Relaxed structures: Immm V3B4(001) on Pm-3m SrMg(100)

2 cells of V3B4(001) on 1 of SrMg(100), with [1-10] along [010]; the film is strained by −0.4% and −2.2% in the plane and +0.7% along its normal. The learned potential PET-MAD placed the film on the substrate, for up to three pairs of terminations. DFT then relaxed up to 6 Å on each side of the interface, with the rest of the substrate held and the rest of the film rigid, and the same atoms of each slab alone.

The interface (16 B, 3 Mg, 3 Sr and 12 V atoms), relaxed in r2SCAN+rVV10:
34
Lattice="4.1791 0 0 0 4.1791 0 0 0 38.4" pbc="T T F"
Sr 4.177 0.006 7.682
Mg 2.089 2.093 9.751
Sr 4.176 0 11.811
Mg 2.087 2.09 13.922
Sr 4.177 0 15.959
Mg 2.088 2.09 17.437
V 2.088 0 19.312
V 4.177 2.09 19.312
B 4.177 0 19.94
B 2.088 2.09 19.94
B 1.042 1.044 20.865
B 3.134 3.136 20.865
V 3.131 1.046 21.765
V 1.044 3.134 21.765
B 1.042 1.045 22.612
B 3.133 3.135 22.612
B 4.177 0 23.548
B 2.088 2.09 23.547
V 2.088 0 24.231
V 4.177 2.09 24.231
V 4.176 0.001 25.867
V 2.087 2.091 25.867
B 2.087 0 26.555
B 4.177 2.09 26.555
B 3.132 1.045 27.488
B 1.042 3.134 27.488
V 1.043 1.045 28.321
V 3.132 3.135 28.321
B 3.133 1.045 29.223
B 1.043 3.134 29.223
B 2.089 0 30.189
B 4.179 2.089 30.189
V 4.178 0.001 30.729
V 2.089 2.091 30.729

The strained slab of Immm V3B4(001) alone (16 B and 12 V atoms), relaxed in r2SCAN+rVV10:
28
Lattice="4.1791 0 0 0 4.1791 0 0 0 25.6" pbc="T T F"
V 2.086 0.002 7.081
V 4.176 2.091 7.081
B 4.176 0.001 7.68
B 2.086 2.091 7.68
B 1.041 1.046 8.611
B 3.131 3.136 8.611
V 3.131 1.046 9.51
V 1.042 3.136 9.51
B 1.041 1.046 10.359
B 3.131 3.136 10.359
B 4.176 0.001 11.294
B 2.086 2.091 11.294
V 2.086 0.001 11.979
V 4.176 2.091 11.979
V 4.175 0.002 13.616
V 2.086 2.091 13.616
B 2.086 0.001 14.303
B 4.176 2.091 14.303
B 3.13 1.046 15.237
B 1.041 3.135 15.237
V 1.041 1.046 16.069
V 3.131 3.135 16.069
B 3.131 1.045 16.971
B 1.042 3.135 16.971
B 2.087 0 17.937
B 4.177 2.09 17.937
V 4.177 0.002 18.477
V 2.087 2.092 18.477

The interface (16 B, 3 Mg, 3 Sr and 12 V atoms), relaxed in r2SCAN+rVV10:
34
Lattice="4.1791 0 0 0 4.1791 0 0 0 38.4" pbc="T T F"
Mg 2.089 2.089 6.93
Sr 0 0 8.974
Mg 2.093 2.092 11.064
Sr 0.004 0.004 13.062
Mg 2.093 2.093 14.978
Sr 0.003 0.004 17.194
V 2.09 0.004 20.052
V 0.001 2.093 20.052
B 0.001 0.004 20.654
B 2.09 2.093 20.701
B 1.042 1.045 21.598
B 3.138 3.142 21.598
V 3.138 1.045 22.5
V 1.042 3.142 22.5
B 1.045 1.049 23.346
B 3.135 3.138 23.346
B 0.001 0.004 24.284
B 2.09 2.094 24.279
V 2.09 0.004 24.965
V 0.001 2.093 24.965
V 0 0.004 26.601
V 2.089 2.094 26.601
B 2.09 0.004 27.289
B 0 2.094 27.289
B 3.134 1.048 28.222
B 1.044 3.138 28.222
V 1.045 1.048 29.055
V 3.135 3.138 29.055
B 3.135 1.048 29.957
B 1.046 3.138 29.957
B 2.091 0.003 30.922
B 0.002 2.092 30.922
V 0.002 0.005 31.463
V 2.091 2.094 31.463
